Relaxed structures from a DFT study of a Ga dangling bond (backed by three N) near the interface of HfO2 on GaN(0001)

They can include metastable forms and reference structures, such as a clean host or a free molecule. Learned potentials proposed many of the starting structures, and made any amorphous part.

A periodic cell (Ga75H3Hf36N75O73, charge +1), relaxed in HSE06:
262
Lattice="11.4785 0 0 -0.4415 11.47 0 0.3635 -0.1144 23.3649" pbc="T T T"
N 6.721 0.423 0.087
N 8.951 2.603 0.087
N 5.777 3.382 0.084
N 2.568 3.979 0.117
N 4.892 6.389 0.126
N 10.252 7.874 0.1
N 0.996 10.254 0.12
N 0.572 1.59 0.19
N 10.977 4.724 0.154
N 1.837 7.027 0.151
N 7.002 8.637 0.213
N 4.168 9.347 0.223
N 8.01 5.639 0.275
N 9.332 10.927 0.337
N 3.668 0.981 0.368
Ga 4.372 4.573 0.722
Ga 0.555 8.431 0.705
Ga 8.82 9.078 0.727
Ga 8.486 0.846 0.789
Ga 10.734 2.911 0.82
Ga 7.548 3.789 0.779
Ga 1.261 5.262 0.802
Ga 9.835 6.11 0.826
Ga 5.842 10.08 0.848
Ga 2.799 10.598 0.767
Ga 5.392 1.629 0.87
Ga 2.247 2.202 0.899
Ga 6.632 6.862 0.948
Ga 3.556 7.61 0.896
Ga -0.335 11.388 0.991
N 4.444 4.574 2.722
N 0.513 8.392 2.713
N 8.883 9.135 2.733
N 8.47 0.762 2.759
N 5.38 1.541 2.804
N 2.27 2.257 2.835
N 10.678 3.002 2.791
N 7.576 3.814 2.755
N 1.358 5.316 2.765
N 9.778 6.102 2.785
N 3.578 7.62 2.823
N 5.828 9.975 2.804
N 2.731 10.667 2.762
N 6.666 6.856 2.854
N -0.374 11.415 2.89
Ga 6.712 0.275 3.424
Ga 3.611 0.979 3.404
Ga 8.903 2.536 3.405
Ga 5.797 3.335 3.391
Ga 2.697 4.059 3.4
Ga 11.086 4.799 3.406
Ga 8.02 5.586 3.423
Ga 4.887 6.333 3.425
Ga 1.798 7.102 3.394
Ga 10.225 7.894 3.382
Ga 7.132 8.665 3.411
Ga 4.057 9.418 3.4
Ga 0.984 10.14 3.419
Ga 9.31 10.912 3.411
Ga 0.506 1.749 3.459
N 6.702 0.239 5.371
N 3.604 0.988 5.359
N 0.499 1.76 5.403
N 8.9 2.526 5.375
N 5.806 3.308 5.351
N 2.706 4.062 5.364
N 11.094 4.812 5.375
N 8.013 5.588 5.379
N 4.91 6.35 5.375
N 1.816 7.106 5.362
N 10.216 7.883 5.366
N 7.133 8.646 5.38
N 4.046 9.402 5.362
N 0.957 10.158 5.379
N 9.325 10.923 5.378
Ga 8.459 0.741 6.001
Ga 5.371 1.512 5.965
Ga 2.278 2.267 5.975
Ga 10.66 3.038 6.027
Ga 7.573 3.801 5.991
Ga 4.474 4.568 5.986
Ga 1.378 5.327 6.002
Ga 9.78 6.093 5.994
Ga 6.677 6.86 5.993
Ga 3.584 7.625 5.991
Ga 0.505 8.379 5.999
Ga 8.892 9.147 6.016
Ga 5.803 9.923 5.987
Ga 2.725 10.675 5.989
Ga 11.101 11.436 5.982
N 11.541 -0.017 7.946
N 5.383 1.492 7.91
N 2.279 2.266 7.924
N 7.583 3.796 7.949
N 4.487 4.566 7.933
N 5.793 9.914 7.946
N 2.716 10.675 7.941
N 8.459 0.727 7.965
N 10.667 3.04 8.008
N 1.379 5.328 7.975
N 9.776 6.085 7.966
N 6.672 6.859 7.965
N 3.583 7.622 7.959
N 0.502 8.38 7.965
N 8.891 9.151 8.019
Ga 3.617 0.999 8.531
Ga 5.804 3.271 8.532
Ga 2.727 4.043 8.541
Ga 6.683 0.217 8.583
Ga 0.536 1.753 8.588
Ga 8.888 2.507 8.582
Ga 11.098 4.835 8.635
Ga 8.003 5.585 8.581
Ga 4.898 6.344 8.591
Ga 1.828 7.111 8.599
Ga 10.232 7.849 8.578
Ga 7.084 8.644 8.579
Ga 4.034 9.406 8.59
Ga 0.946 10.181 8.554
Ga 9.358 10.962 8.587
N 6.694 0.195 10.532
N 3.636 1.005 10.455
N 5.812 3.252 10.46
N 2.758 4.032 10.479
N 7.985 5.581 10.536
N 4.026 9.411 10.548
N 0.933 10.195 10.491
N 0.558 1.757 10.563
N 8.887 2.47 10.556
N 4.878 6.349 10.559
N 1.799 7.111 10.584
N 10.216 7.857 10.581
N 7.089 8.664 10.59
N 9.373 10.941 10.622
N 11.099 4.852 10.653
Ga 8.881 9.14 10.86
Ga 2.365 2.264 11.126
Ga 10.668 3.019 11.073
Ga 7.544 3.774 11.057
Ga 4.518 4.52 11.122
Ga 1.467 5.273 11.135
Ga 0.498 8.45 11.122
Ga 2.707 10.719 11.083
Ga 8.415 0.677 11.194
Ga 5.383 1.493 11.159
Ga 6.659 6.859 11.157
Ga 3.566 7.649 11.195
Ga 11.605 -0.018 11.265
Ga 9.702 6.099 11.311
Ga 5.741 9.957 11.287
O 10.584 2.776 12.916
O 7.523 3.681 12.924
O 4.792 4.218 12.945
O 2.055 5.27 12.941
O 2.487 11.027 12.861
O 5.35 1.269 12.956
O 2.487 2.388 13.016
O 6.414 6.886 12.987
O 0.612 8.622 12.988
O 0.31 0.074 13.126
O 8.311 0.575 13.109
O 9.279 6.344 13.07
O 3.393 7.863 13.073
O 5.641 9.912 13.134
Hf 8.811 2.458 13.915
Hf 1.531 7.045 13.894
Hf 0.686 1.935 13.993
Hf 6.424 5.087 14.098
Hf 3.902 0.834 14.168
Hf 5.144 8.038 14.188
Hf 3.334 4.342 14.34
Hf 1.224 10.2 14.342
O 4.702 6.034 14.61
O 11.441 5.983 14.684
Hf 6.867 11.096 14.683
O 8.99 4.096 15.045
Hf 9.435 6.194 15.017
O 6.853 9.003 14.959
O 1.859 0.8 15.143
O 1.472 3.419 15.192
O 3.076 10.465 15.166
O 10.454 1.839 15.363
O 2.418 5.917 15.418
O 7.734 1.697 15.509
O 3.954 2.537 15.453
O 1.453 8.291 15.465
O 5.543 0.407 15.554
O 7.436 6.285 15.558
O 6.014 4.087 15.781
O 11.322 10.159 15.801
O 8.551 10.738 15.875
O 4.295 8.388 16.096
O 9.691 7.941 16.224
Hf 0.701 4.956 16.332
Hf 10.73 0.186 16.686
Hf 6.006 2.229 16.716
Hf 7.847 8.864 16.664
Hf 9.382 3.149 16.907
O 9.989 5.273 16.858
Hf 4.179 10.394 16.859
Hf 2.99 7.127 17.001
Hf 2.529 2.226 17.061
O 6.236 10.189 17.103
Hf 0.008 8.589 17.183
O 4.659 5.868 17.314
O 2.44 4.355 17.354
Hf 6.681 5.465 17.42
O 0.753 6.608 17.489
O 0.848 1.217 17.553
O 7.546 3.457 17.572
O 11.383 3.617 17.62
O 3.55 0.523 17.72
O 6.91 7.509 17.888
O 2.076 8.907 17.854
O 9.809 1.449 18.035
O 4.427 2.831 18.107
O 10.632 10.205 18.19
O 6.119 0.922 18.352
O 8.194 9.581 18.666
Hf 3.831 4.741 18.806
O 8.415 5.812 18.821
O 4.434 9.834 18.839
Hf 10.379 5.628 18.868
O 3.073 6.723 19.067
O 10.483 7.653 19.111
Hf 11.529 2.269 19.202
O 5.87 4.847 19.246
Hf 6.38 10.573 19.157
O 2.128 2.748 19.325
Hf 4.336 1.147 19.632
O 10.07 3.726 19.644
Hf 7.889 7.596 19.72
Hf 2.863 8.919 19.717
Hf 9.65 10.481 19.952
O 11.412 0.563 20.309
O 8.363 0.165 20.428
O 6.435 8.922 20.44
O 2.353 10.704 20.37
O 5.723 0.058 20.735
O 5.554 2.502 20.7
O 1.369 5.125 20.778
O 1.366 7.899 20.857
O 3.91 4.705 20.957
O 9.047 8.732 20.978
O 10.071 5.903 21.066
O 4.006 7.923 21.13
Hf 6.16 4.405 21.158
O 6.882 6.463 21.183
O 2.955 1.483 21.324
O 11.672 2.854 21.293
O 7.934 3.412 21.28
Hf 10.851 7.833 21.295
O 11.157 9.869 21.253
Hf 2.139 3.348 21.44
Hf 2.645 6.442 21.448
Hf 7.101 1.336 21.498
Hf 1.448 -0.061 21.617
Hf 9.995 3.929 21.678
Hf 5.779 8.03 22.073
H 3.977 0.972 22.716
H 8.269 5.764 22.651
H 9.805 10.809 22.694

A periodic cell (Ga75H3Hf36N75O73, net moment 1 μB), relaxed in HSE06:
262
Lattice="11.4785 0 0 -0.4415 11.47 0 0.3635 -0.1144 23.3649" pbc="T T T"
N 6.721 0.422 0.086
N 8.952 2.602 0.089
N 5.778 3.379 0.084
N 2.569 3.977 0.117
N 4.892 6.387 0.123
N 1.837 7.025 0.148
N 10.251 7.872 0.099
N 0.995 10.252 0.118
N 0.573 1.59 0.192
N 10.977 4.722 0.156
N 7 8.636 0.209
N 4.166 9.346 0.218
N 8.009 5.637 0.274
N 9.332 10.926 0.333
N 3.668 0.979 0.368
Ga 4.373 4.571 0.723
Ga 0.555 8.428 0.705
Ga 8.819 9.077 0.726
Ga 8.486 0.845 0.789
Ga 10.735 2.91 0.825
Ga 7.548 3.788 0.782
Ga 1.262 5.26 0.804
Ga 9.835 6.108 0.828
Ga 5.84 10.077 0.846
Ga 2.798 10.596 0.769
Ga 5.392 1.627 0.872
Ga 2.248 2.201 0.902
Ga 6.632 6.86 0.947
Ga 3.556 7.609 0.895
Ga -0.335 11.387 0.991
N 4.444 4.575 2.722
N 0.514 8.392 2.709
N 8.883 9.135 2.727
N 8.469 0.762 2.755
N 5.38 1.541 2.804
N 2.27 2.257 2.836
N 10.678 3.002 2.793
N 7.576 3.815 2.755
N 1.357 5.317 2.766
N 9.778 6.101 2.782
N 3.578 7.62 2.821
N 5.827 9.976 2.799
N 2.731 10.667 2.761
N 6.665 6.855 2.85
N -0.374 11.414 2.887
Ga 6.713 0.273 3.428
Ga 3.611 0.978 3.408
Ga 8.902 2.535 3.411
Ga 5.797 3.335 3.395
Ga 2.697 4.059 3.405
Ga 11.085 4.801 3.413
Ga 8.02 5.587 3.429
Ga 4.888 6.334 3.429
Ga 1.797 7.104 3.4
Ga 10.225 7.894 3.383
Ga 7.131 8.665 3.412
Ga 4.058 9.418 3.405
Ga 0.983 10.138 3.425
Ga 9.31 10.912 3.413
Ga 0.505 1.747 3.465
N 6.703 0.239 5.371
N 3.604 0.989 5.36
N 0.498 1.76 5.405
N 8.9 2.526 5.375
N 5.805 3.31 5.351
N 2.706 4.064 5.365
N 11.092 4.816 5.377
N 8.013 5.591 5.38
N 4.91 6.353 5.376
N 1.814 7.11 5.364
N 10.217 7.885 5.355
N 7.132 8.647 5.369
N 4.047 9.404 5.363
N 0.955 10.158 5.38
N 9.325 10.925 5.367
Ga 8.463 0.737 6.013
Ga 5.373 1.511 5.97
Ga 2.277 2.267 5.982
Ga 10.659 3.041 6.033
Ga 7.575 3.804 5.996
Ga 4.475 4.571 5.991
Ga 1.376 5.331 6.008
Ga 9.78 6.104 6.008
Ga 6.679 6.869 6.005
Ga 3.582 7.627 5.998
Ga 0.495 8.38 6.015
Ga 8.892 9.149 6.02
Ga 5.809 9.92 5.999
Ga 2.724 10.674 5.996
Ga 11.095 11.434 5.995
N 11.536 -0.019 7.948
N 5.383 1.494 7.91
N 2.278 2.268 7.927
N 7.584 3.797 7.949
N 4.487 4.57 7.935
N 5.801 9.912 7.948
N 2.717 10.676 7.944
N 8.464 0.723 7.966
N 10.668 3.045 8.007
N 1.378 5.332 7.976
N 9.774 6.1 7.971
N 6.675 6.871 7.966
N 3.578 7.625 7.961
N 0.488 8.383 7.973
N 8.891 9.154 7.979
Ga 3.618 1 8.536
Ga 5.805 3.273 8.533
Ga 2.726 4.047 8.544
Ga 6.689 0.215 8.584
Ga 0.531 1.748 8.592
Ga 8.889 2.502 8.583
Ga 11.092 4.846 8.637
Ga 8.001 5.594 8.582
Ga 4.905 6.354 8.593
Ga 1.818 7.12 8.605
Ga 10.197 7.879 8.636
Ga 7.122 8.659 8.627
Ga 4.043 9.408 8.594
Ga 0.941 10.182 8.562
Ga 9.353 10.928 8.633
N 6.695 0.2 10.53
N 3.64 1.009 10.46
N 5.812 3.253 10.46
N 2.759 4.036 10.481
N 7.977 5.585 10.534
N 4.026 9.416 10.55
N 0.934 10.197 10.497
N 0.564 1.763 10.567
N 8.887 2.481 10.556
N 11.1 4.853 10.648
N 4.875 6.352 10.56
N 1.797 7.117 10.589
N 10.194 7.871 10.594
N 7.098 8.671 10.582
N 9.379 10.944 10.601
Ga 2.366 2.267 11.123
Ga 10.67 3.024 11.067
Ga 7.545 3.783 11.051
Ga 4.521 4.526 11.115
Ga 1.463 5.279 11.129
Ga 6.664 6.889 11.143
Ga 0.467 8.45 11.117
Ga 2.704 10.718 11.081
Ga 8.436 0.665 11.167
Ga 5.392 1.49 11.159
Ga 3.564 7.655 11.187
Ga 11.58 -0.022 11.252
Ga 9.7 6.122 11.293
Ga 8.874 9.155 11.347
Ga 5.767 9.939 11.269
O 10.591 2.786 12.918
O 7.512 3.682 12.922
O 4.791 4.222 12.942
O 2.05 5.27 12.943
O 2.499 11.03 12.864
O 5.361 1.274 12.961
O 2.496 2.395 13.019
O 6.403 6.888 12.986
O 0.632 8.629 12.991
O 0.331 0.083 13.124
O 8.305 0.604 13.092
O 9.269 6.264 13.069
O 3.392 7.862 13.074
O 5.634 9.92 13.13
Hf 8.811 2.468 13.896
Hf 1.535 7.049 13.89
Hf 0.692 1.934 13.982
Hf 6.423 5.095 14.086
Hf 3.913 0.829 14.166
Hf 5.141 8.039 14.178
Hf 3.332 4.343 14.331
Hf 1.225 10.205 14.332
O 4.697 6.031 14.612
Hf 6.873 11.089 14.623
O 11.441 5.993 14.691
O 8.992 4.096 15.045
Hf 9.43 6.189 15.006
O 6.827 9.009 14.97
O 1.872 0.811 15.148
O 1.476 3.417 15.197
O 3.076 10.462 15.169
O 10.458 1.836 15.36
O 2.414 5.915 15.422
O 5.562 0.39 15.548
O 7.739 1.707 15.499
O 3.969 2.534 15.451
O 1.449 8.288 15.472
O 7.433 6.288 15.556
O 6.022 4.089 15.779
O 11.325 10.166 15.796
O 8.54 10.74 15.87
O 4.289 8.383 16.103
O 9.689 7.946 16.222
Hf 0.697 4.956 16.329
Hf 10.72 0.185 16.676
Hf 6.016 2.225 16.697
Hf 7.841 8.871 16.658
Hf 9.378 3.144 16.893
O 9.978 5.271 16.857
Hf 4.186 10.389 16.857
Hf 2.529 2.218 17.042
Hf 2.986 7.126 16.999
O 6.229 10.165 17.136
Hf 0.001 8.588 17.166
O 4.657 5.865 17.316
O 2.433 4.348 17.357
Hf 6.682 5.46 17.413
O 0.845 1.22 17.548
O 0.737 6.604 17.499
O 7.546 3.45 17.571
O 11.373 3.622 17.623
O 3.549 0.519 17.713
O 6.922 7.501 17.887
O 2.068 8.899 17.858
O 9.808 1.446 18.032
O 4.426 2.826 18.102
O 10.632 10.201 18.185
O 6.117 0.919 18.347
O 8.198 9.579 18.669
Hf 3.829 4.733 18.8
O 8.409 5.794 18.828
O 4.421 9.845 18.85
Hf 10.374 5.618 18.863
O 3.07 6.717 19.069
O 10.444 7.644 19.118
Hf 11.53 2.266 19.197
O 5.869 4.842 19.242
Hf 6.378 10.567 19.165
O 2.128 2.745 19.331
Hf 4.341 1.15 19.616
O 10.074 3.721 19.653
Hf 7.905 7.591 19.711
Hf 2.855 8.916 19.716
Hf 9.65 10.477 19.948
O 11.409 0.562 20.307
O 8.364 0.165 20.431
O 6.436 8.912 20.434
O 2.339 10.694 20.372
O 5.722 0.061 20.737
O 5.555 2.502 20.695
O 1.365 5.117 20.783
O 1.357 7.888 20.854
O 3.909 4.703 20.954
O 9.042 8.738 20.988
O 10.068 5.898 21.073
O 4.003 7.92 21.13
Hf 6.162 4.406 21.151
O 6.887 6.46 21.18
O 11.158 9.865 21.248
O 2.956 1.475 21.323
O 11.675 2.846 21.296
O 7.935 3.41 21.281
Hf 10.843 7.829 21.296
Hf 2.141 3.34 21.438
Hf 2.643 6.437 21.443
Hf 7.101 1.337 21.497
Hf 1.444 -0.061 21.616
Hf 10 3.925 21.682
Hf 5.781 8.023 22.067
H 8.27 5.759 22.65
H 3.976 0.97 22.716
H 9.803 10.809 22.689

A periodic cell (Ga75H3Hf36N75O73, charge -1), relaxed in HSE06:
262
Lattice="11.4785 0 0 -0.4415 11.47 0 0.3635 -0.1144 23.3649" pbc="T T T"
N 6.721 0.419 0.084
N 8.953 2.599 0.088
N 5.779 3.375 0.082
N 2.57 3.973 0.115
N 4.892 6.383 0.121
N 1.837 7.021 0.141
N 10.25 7.869 0.099
N 0.994 10.25 0.116
N 0.572 1.587 0.194
N 10.978 4.719 0.156
N 6.998 8.633 0.207
N 4.165 9.343 0.215
N 8.009 5.634 0.274
N 9.331 10.924 0.33
N 3.667 0.976 0.365
Ga 4.373 4.567 0.721
Ga 0.555 8.425 0.703
Ga 8.818 9.075 0.725
Ga 8.486 0.842 0.789
Ga 10.735 2.908 0.827
Ga 7.548 3.785 0.781
Ga 1.263 5.258 0.801
Ga 9.835 6.105 0.828
Ga 5.838 10.074 0.843
Ga 2.797 10.594 0.767
Ga 5.392 1.624 0.871
Ga 2.248 2.199 0.902
Ga 6.631 6.858 0.946
Ga 3.554 7.606 0.89
Ga -0.335 11.383 0.99
N 4.444 4.574 2.719
N 0.513 8.391 2.705
N 8.882 9.134 2.722
N 8.469 0.762 2.752
N 5.379 1.54 2.801
N 2.269 2.257 2.834
N 10.678 3.002 2.792
N 7.575 3.814 2.752
N 1.357 5.317 2.763
N 9.778 6.101 2.779
N 6.664 6.855 2.847
N 3.576 7.62 2.816
N 5.826 9.975 2.795
N 2.73 10.666 2.758
N -0.374 11.413 2.885
Ga 6.712 0.272 3.428
Ga 3.61 0.977 3.409
Ga 8.902 2.535 3.412
Ga 5.796 3.335 3.395
Ga 2.696 4.059 3.406
Ga 11.084 4.801 3.416
Ga 8.02 5.588 3.43
Ga 4.887 6.335 3.429
Ga 1.796 7.105 3.402
Ga 10.224 7.894 3.385
Ga 7.131 8.665 3.413
Ga 4.057 9.417 3.406
Ga 0.982 10.137 3.427
Ga 9.309 10.91 3.415
Ga 0.504 1.746 3.466
N 5.805 3.312 5.347
N 10.215 7.887 5.35
N 6.702 0.241 5.365
N 3.602 0.99 5.357
N 0.498 1.762 5.401
N 8.9 2.528 5.371
N 2.705 4.066 5.363
N 11.09 4.819 5.376
N 8.013 5.594 5.375
N 4.909 6.356 5.372
N 1.811 7.113 5.362
N 7.132 8.65 5.363
N 4.047 9.405 5.359
N 0.955 10.158 5.376
N 9.325 10.926 5.363
Ga 8.464 0.737 6.017
Ga 5.373 1.512 5.971
Ga 2.276 2.269 5.985
Ga 10.659 3.043 6.036
Ga 7.575 3.807 5.997
Ga 4.475 4.575 5.993
Ga 1.375 5.334 6.012
Ga 9.779 6.11 6.017
Ga 6.679 6.873 6.009
Ga 3.58 7.63 6.003
Ga 0.49 8.382 6.025
Ga 8.892 9.15 6.032
Ga 5.81 9.921 6.002
Ga 2.722 10.674 6
Ga 11.094 11.435 6
N 11.539 -0.016 7.943
N 5.381 1.499 7.907
N 2.278 2.273 7.926
N 7.583 3.801 7.944
N 4.486 4.575 7.932
N 5.801 9.916 7.941
N 2.717 10.679 7.942
N 8.464 0.727 7.96
N 10.669 3.049 8.004
N 1.377 5.337 7.975
N 9.771 6.107 7.971
N 6.674 6.876 7.958
N 3.575 7.629 7.96
N 0.48 8.387 7.975
N 8.89 9.159 7.975
Ga 3.617 1.003 8.536
Ga 5.806 3.278 8.531
Ga 2.724 4.053 8.544
Ga 6.691 0.216 8.581
Ga 0.529 1.747 8.597
Ga 8.89 2.504 8.584
Ga 11.087 4.854 8.641
Ga 7.999 5.601 8.583
Ga 4.908 6.362 8.595
Ga 1.811 7.129 8.612
Ga 4.048 9.413 8.597
Ga 0.937 10.184 8.567
Ga 10.182 7.892 8.684
Ga 7.13 8.668 8.659
Ga 9.353 10.924 8.663
N 6.695 0.205 10.523
N 3.641 1.014 10.459
N 5.811 3.258 10.456
N 2.76 4.043 10.479
N 7.969 5.593 10.529
N 4.019 9.425 10.55
N 0.935 10.201 10.5
N 0.575 1.772 10.568
N 8.884 2.5 10.551
N 11.101 4.851 10.643
N 4.871 6.351 10.559
N 1.799 7.123 10.592
N 10.193 7.87 10.615
N 7.076 8.671 10.577
N 9.392 10.98 10.588
Ga 7.545 3.796 11.046
Ga 8.451 0.662 11.142
Ga 5.399 1.491 11.15
Ga 2.37 2.275 11.12
Ga 10.672 3.026 11.061
Ga 4.522 4.532 11.108
Ga 1.458 5.287 11.122
Ga 6.665 6.914 11.133
Ga 0.442 8.453 11.118
Ga 2.7 10.722 11.077
Ga 11.562 -0.021 11.243
Ga 3.564 7.661 11.179
Ga 9.695 6.142 11.284
Ga 5.784 9.928 11.252
Ga 8.851 9.19 11.747
O 10.604 2.795 12.917
O 7.501 3.685 12.92
O 4.793 4.229 12.938
O 2.046 5.271 12.944
O 2.515 11.035 12.866
O 5.369 1.285 12.954
O 2.508 2.407 13.019
O 6.389 6.888 12.986
O 0.661 8.639 12.996
O 0.359 0.093 13.123
O 8.287 0.657 13.068
O 9.252 6.179 13.068
O 3.391 7.858 13.073
O 5.619 9.926 13.128
Hf 8.817 2.485 13.88
Hf 1.54 7.053 13.887
Hf 0.702 1.932 13.972
Hf 6.427 5.101 14.075
Hf 3.936 0.823 14.162
Hf 5.133 8.032 14.174
Hf 3.331 4.342 14.32
Hf 1.235 10.211 14.323
Hf 6.9 11.051 14.541
O 4.692 6.026 14.619
O 11.439 6.002 14.694
O 8.998 4.104 15.044
Hf 9.426 6.191 14.994
O 6.791 9.002 14.991
O 1.896 0.824 15.151
O 1.485 3.415 15.2
O 3.09 10.459 15.17
O 10.472 1.83 15.353
O 3.991 2.528 15.447
O 2.41 5.912 15.426
O 5.605 0.37 15.53
O 7.773 1.737 15.511
O 1.45 8.284 15.481
O 7.431 6.292 15.558
O 6.036 4.09 15.777
O -0.143 10.175 15.794
O 8.532 10.732 15.861
O 4.28 8.378 16.116
O 9.688 7.949 16.227
Hf 0.691 4.953 16.324
Hf 10.709 0.183 16.663
Hf 6.036 2.217 16.675
Hf 7.836 8.872 16.655
Hf 9.365 3.134 16.877
O 9.967 5.27 16.856
Hf 4.209 10.389 16.85
Hf 2.532 2.208 17.017
Hf 2.98 7.122 17.001
Hf -0.003 8.589 17.151
O 6.231 10.138 17.174
O 4.654 5.858 17.317
O 2.426 4.339 17.358
Hf 6.683 5.455 17.407
O 0.845 1.219 17.54
O 0.718 6.594 17.509
O 7.545 3.448 17.581
O 11.362 3.619 17.616
O 3.553 0.514 17.7
O 6.93 7.491 17.891
O 2.052 8.883 17.87
O 9.808 1.439 18.028
O 4.428 2.82 18.097
O 10.632 10.196 18.18
O 6.116 0.912 18.339
O 8.203 9.572 18.676
Hf 3.827 4.721 18.793
O 8.405 5.778 18.836
Hf 10.371 5.609 18.854
O 4.408 9.859 18.857
O 3.066 6.708 19.075
O 10.407 7.635 19.131
Hf 11.533 2.262 19.186
O 5.867 4.84 19.241
Hf 6.379 10.559 19.175
O 2.13 2.741 19.333
Hf 4.349 1.151 19.596
O 10.083 3.718 19.657
Hf 7.921 7.585 19.705
Hf 2.851 8.915 19.715
Hf 9.652 10.473 19.945
O 11.408 0.559 20.3
O 8.366 0.165 20.433
O 6.437 8.902 20.431
O 2.325 10.687 20.372
O 5.723 0.064 20.738
O 5.56 2.502 20.688
O 1.359 5.109 20.783
O 1.348 7.881 20.85
O 3.908 4.697 20.951
O 9.037 8.743 21.001
Hf 6.164 4.406 21.143
O 10.066 5.892 21.082
O 4.001 7.918 21.131
O 6.891 6.455 21.18
O 11.158 9.863 21.246
O 2.959 1.467 21.322
O 11.679 2.835 21.297
O 7.938 3.408 21.28
Hf 10.835 7.825 21.296
Hf 2.143 3.331 21.432
Hf 2.639 6.431 21.431
Hf 7.101 1.338 21.497
Hf 1.44 -0.06 21.614
Hf 10.006 3.921 21.681
Hf 5.783 8.015 22.062
H 8.271 5.754 22.649
H 3.974 0.967 22.713
H 9.8 10.805 22.686
